Relaxed point defects in Ba7Ta8O24 (P-3m1)

Each is one defect in a periodic cell, named by the atoms that it adds and removes. Nearby atoms may have rearranged, and its site needn't be the most stable one. Unless it was free, the lattice is the bulk crystal's, which may come from another functional.

One O vacancy (Ba21O71Ta24), relaxed in r2SCAN:
116
Lattice="0 0 -18.6156 8.7684 5.0624 -18.6156 8.7684 -5.0624 18.6156" pbc="T T T"
O 7.367 4.239 -32.612
Ba 5.841 3.363 -30.503
O 8.768 3.353 -30.227
O 10.223 2.535 -27.919
Ta 11.688 3.376 -26.802
O 7.29 4.209 -25.623
Ba 5.846 3.376 -23.21
O 8.772 3.446 -23.23
Ba 11.691 3.374 -23.21
Ta 8.772 5.058 -21.869
Ba 2.924 1.687 -21.026
Ba 8.774 1.686 -21.027
Ba 14.618 1.684 -21.027
O 5.849 1.733 -20.912
O 11.704 1.734 -20.901
O 7.273 4.185 -20.901
Ta 5.849 3.355 -19.666
O 2.932 0.004 -18.605
O 8.774 0.003 -18.62
O 4.385 2.522 -18.605
O 7.304 2.515 -18.598
O 10.235 2.536 -18.616
Ta 8.801 1.698 -17.58
Ta 14.622 1.654 -17.58
O 7.389 0.813 -16.286
O 4.3 0.892 -16.263
O 10.197 0.882 -16.325
O 13.2 0.874 -16.313
O 16.026 0.853 -16.325
O 8.766 3.319 -16.313
Ba 11.683 3.376 -16.202
Ta 5.858 -0.007 -15.443
Ta 11.687 0.003 -15.344
O 1.413 -0.787 -13.998
O 4.469 -0.79 -14.009
O 10.25 -0.778 -14
O 13.079 -0.83 -13.998
O 5.841 1.587 -14.009
O 11.704 1.626 -13.997
Ba 2.933 1.681 -14.013
Ba 8.776 1.703 -14.015
Ba 14.605 1.673 -14.015
Ta 5.874 -0.016 -12.759
Ta 11.685 0.001 -12.736
Ba 2.931 -1.678 -11.888
Ba 8.778 -1.693 -11.841
O 5.87 -1.712 -11.639
O 11.685 -1.705 -11.607
O 7.34 0.835 -11.639
O 16.056 0.84 -11.604
O 4.364 0.855 -11.59
O 10.224 0.863 -11.604
O 13.171 0.855 -11.611
Ta 2.924 1.687 -10.439
Ta 8.766 1.688 -10.442
O 4.377 -2.519 -9.318
O 7.303 -2.527 -9.316
O 10.226 -2.529 -9.302
O 13.144 -2.526 -9.306
O 2.915 0.005 -9.306
Ba 5.84 0.003 -9.317
O 8.763 0.001 -9.316
Ba 11.69 0.005 -9.31
O 14.607 0.004 -9.303
Ba 17.532 -0.002 -9.31
O 7.293 2.532 -9.318
Ta 8.764 -1.685 -8.179
Ta 14.611 -1.685 -8.187
O 1.475 -0.851 -7.005
O 4.363 -0.852 -7.012
O 7.321 -0.852 -7.014
O 13.166 -0.852 -7.005
O 10.209 -0.847 -7.009
O 5.843 1.71 -7.012
O 11.691 1.707 -7.008
Ba 8.767 1.692 -6.732
Ba 14.609 1.686 -6.732
Ta 5.844 0.001 -5.887
Ta 11.688 0.001 -5.883
Ba 8.771 -1.689 -4.597
O 5.847 -1.621 -4.624
O 11.691 -1.615 -4.617
O 1.399 0.808 -4.617
O 4.442 0.81 -4.62
O 7.25 0.81 -4.624
O 10.295 0.812 -4.614
O 13.092 0.805 -4.614
O 16.136 0.803 -4.614
Ta 5.847 -0.001 -3.274
Ta 11.697 -0.001 -3.253
O 8.771 -3.327 -2.297
O 1.512 -0.868 -2.29
O 4.347 -0.869 -2.296
O 7.353 -0.871 -2.302
O 10.189 -0.87 -2.297
O 13.199 -0.875 -2.29
Ta 2.942 -1.681 -1.051
Ta 8.76 -1.682 -1.059
O 4.397 -2.521 0.018
O 7.307 -2.538 -0.004
O 10.23 -2.531 -0.002
O 14.612 -0.007 -0.001
Ta 11.677 -3.367 1.043
O 10.261 -4.185 2.298
O 5.913 -1.744 2.33
O 11.677 -1.732 2.298
Ba 8.805 -1.708 2.364
Ba 14.609 -1.681 2.414
Ta 8.764 -5.06 3.271
O 8.722 -3.426 4.615
Ta 8.765 -5.058 5.88
O 10.242 -4.204 7.009
Ta 5.844 -3.373 8.173
O 8.761 -3.355 11.607
Ba 11.69 -3.374 11.883
Ta 8.766 -5.06 12.733
